Relaxed structures: P63/mcm Ta5N6(0001) on Pm-3m NdCd(111)

1 cell of Ta5N6(0001) on 1 of NdCd(111), with [2-1-10] along [10-1]; the film is strained by +4.5% and +4.5% in the plane and −3.2% along its normal. The learned potential PET-MAD placed the film on the substrate, for up to three pairs of terminations. DFT then relaxed up to 6 Å on each side of the interface, with the rest of the substrate held and the rest of the film rigid, and the same atoms of each slab alone.

The interface (6 Cd, 18 N, 6 Nd and 15 Ta atoms), relaxed in r2SCAN+rVV10:
45
Lattice="5.4061 0 0 -2.7031 4.6818 0 0 0 40.96" pbc="T T F"
Cd -0.004 3.111 6.56
Nd 2.697 1.55 7.39
Cd 2.694 4.673 8.337
Nd -0.005 3.118 9.735
Cd 2.702 1.562 10.753
Nd 0 0 11.99
Cd 0 3.121 13.093
Nd 2.713 1.558 14.164
Cd -2.69 4.681 15.281
Nd 0.017 3.124 16.47
Cd 2.719 1.57 17.739
Nd 0.014 0.009 18.815
Ta 0.017 3.128 19.746
N -0.812 1.569 20.696
N 1.779 3.19 20.697
N -0.919 4.621 20.698
Ta 3.62 0.088 21.987
Ta 0.989 1.524 21.984
Ta 3.548 3.081 21.982
N -0.818 1.565 23.297
N 1.773 3.181 23.302
N -0.921 4.621 23.302
Ta 0.006 3.114 24.446
Ta -2.697 4.68 24.555
N 0.846 1.567 25.721
N -1.754 3.174 25.724
N 0.944 4.624 25.721
Ta 1.84 0.061 27.029
Ta 4.452 1.553 27.03
Ta 1.853 3.073 27.027
N 0.851 1.562 28.335
N -1.754 3.179 28.333
N 0.944 4.627 28.333
Ta 0.012 3.119 29.546
Ta 0.011 0 29.594
N -0.836 1.601 30.776
N 1.752 3.15 30.776
N -0.882 4.614 30.776
Ta 3.658 0.107 32.065
Ta 0.983 1.47 32.064
Ta 3.501 3.105 32.066
N -0.84 1.617 33.367
N 1.742 3.135 33.368
N -0.859 4.613 33.372
Ta 0.014 3.121 34.194

The slab of Pm-3m NdCd(111) alone (6 Cd and 6 Nd atoms), relaxed in r2SCAN+rVV10:
12
Lattice="5.4061 0 0 -2.7031 4.6818 0 0 0 25.6" pbc="T T F"
Cd -0.004 3.111 6.72
Nd 2.697 1.55 7.55
Cd 2.694 4.673 8.497
Nd -0.005 3.118 9.895
Cd 2.702 1.562 10.913
Nd 0 0 12.15
Cd 0 3.121 13.253
Nd 2.712 1.558 14.292
Cd -2.689 4.678 15.41
Nd 0.001 3.126 16.511
Cd 2.669 1.587 17.671
Nd 5.375 0.025 18.588

The strained slab of P63/mcm Ta5N6(0001) alone (18 N and 15 Ta atoms), relaxed in r2SCAN+rVV10:
33
Lattice="5.4061 0 0 -2.7031 4.6818 0 0 0 28" pbc="T T F"
Ta 0.019 3.136 6.82
N -0.834 1.62 7.66
N 1.758 3.159 7.661
N -0.872 4.63 7.663
Ta 3.652 0.124 8.959
Ta 0.998 1.493 8.956
Ta 3.507 3.106 8.954
N -0.817 1.589 10.258
N 1.761 3.179 10.264
N -0.904 4.623 10.266
Ta 0.011 3.12 11.394
Ta 0.006 0.004 11.538
N 0.848 1.574 12.693
N -1.752 3.181 12.695
N 0.946 4.632 12.692
Ta 1.841 0.068 14.001
Ta 4.454 1.56 14.002
Ta 1.855 3.08 13.999
N 0.852 1.569 15.307
N -1.752 3.187 15.305
N 0.946 4.634 15.305
Ta 0.014 3.126 16.517
Ta 0.012 0.008 16.565
N -0.835 1.608 17.748
N 1.753 3.157 17.747
N -0.88 4.621 17.747
Ta 3.659 0.114 19.037
Ta 0.985 1.477 19.036
Ta 3.503 3.112 19.038
N -0.838 1.625 20.339
N 1.743 3.142 20.339
N -0.858 4.62 20.343
Ta 0.016 3.128 21.166

The interface (6 Cd, 18 N, 6 Nd and 15 Ta atoms), relaxed in r2SCAN+rVV10:
45
Lattice="5.4061 0 0 -2.7031 4.6818 0 0 0 40.96" pbc="T T F"
Nd 2.694 4.669 6.726
Cd -0.008 3.112 7.812
Nd 2.696 1.553 8.891
Cd 2.7 4.681 9.989
Nd -0.003 3.118 11.204
Cd 2.703 1.561 12.364
Nd 0 0 13.467
Cd 0.002 3.12 14.802
Nd 2.705 1.557 15.583
Cd -2.696 4.672 16.74
Cd 2.703 1.566 18.59
Nd 0.002 3.124 18.569
Ta 0 0.005 19.674
N 0.837 1.583 20.582
N -1.754 3.176 20.582
N 0.921 4.618 20.579
Ta 1.878 0.039 21.884
Ta 4.439 1.611 21.888
Ta 1.796 3.041 21.887
N 0.832 1.543 23.189
N -1.779 3.201 23.188
N 0.963 4.632 23.189
Ta 0.012 0.012 24.404
Ta 0.01 3.127 24.428
N -0.835 1.563 25.627
N 1.776 3.183 25.63
N -0.939 4.631 25.627
Ta 3.565 0.057 26.935
Ta 0.964 1.575 26.933
Ta 3.579 3.066 26.936
N -0.837 1.565 28.239
N 1.77 3.186 28.239
N -0.932 4.633 28.241
Ta 0.003 0.004 29.451
Ta 0 3.124 29.5
N 0.846 1.525 30.682
N -1.809 3.191 30.682
N 0.965 4.658 30.682
Ta 1.917 0.02 31.97
Ta 4.434 1.655 31.971
Ta 1.76 3.018 31.972
N 0.854 1.509 33.273
N -1.826 3.196 33.273
N 0.977 4.677 33.278
Ta 0.002 0.006 34.1

The slab of Pm-3m NdCd(111) alone (6 Cd and 6 Nd atoms), relaxed in r2SCAN+rVV10:
12
Lattice="5.4061 0 0 -2.7031 4.6818 0 0 0 25.6" pbc="T T F"
Nd 2.694 4.669 6.725
Cd -0.008 3.112 7.811
Nd 2.696 1.553 8.889
Cd 2.7 4.681 9.988
Nd -0.003 3.118 11.203
Cd 2.703 1.561 12.362
Nd 0 0 13.465
Cd 0.002 3.121 14.515
Nd 2.707 1.561 15.612
Cd 5.395 0.01 16.905
Nd -0.01 3.131 17.782
Cd 2.697 1.568 18.698
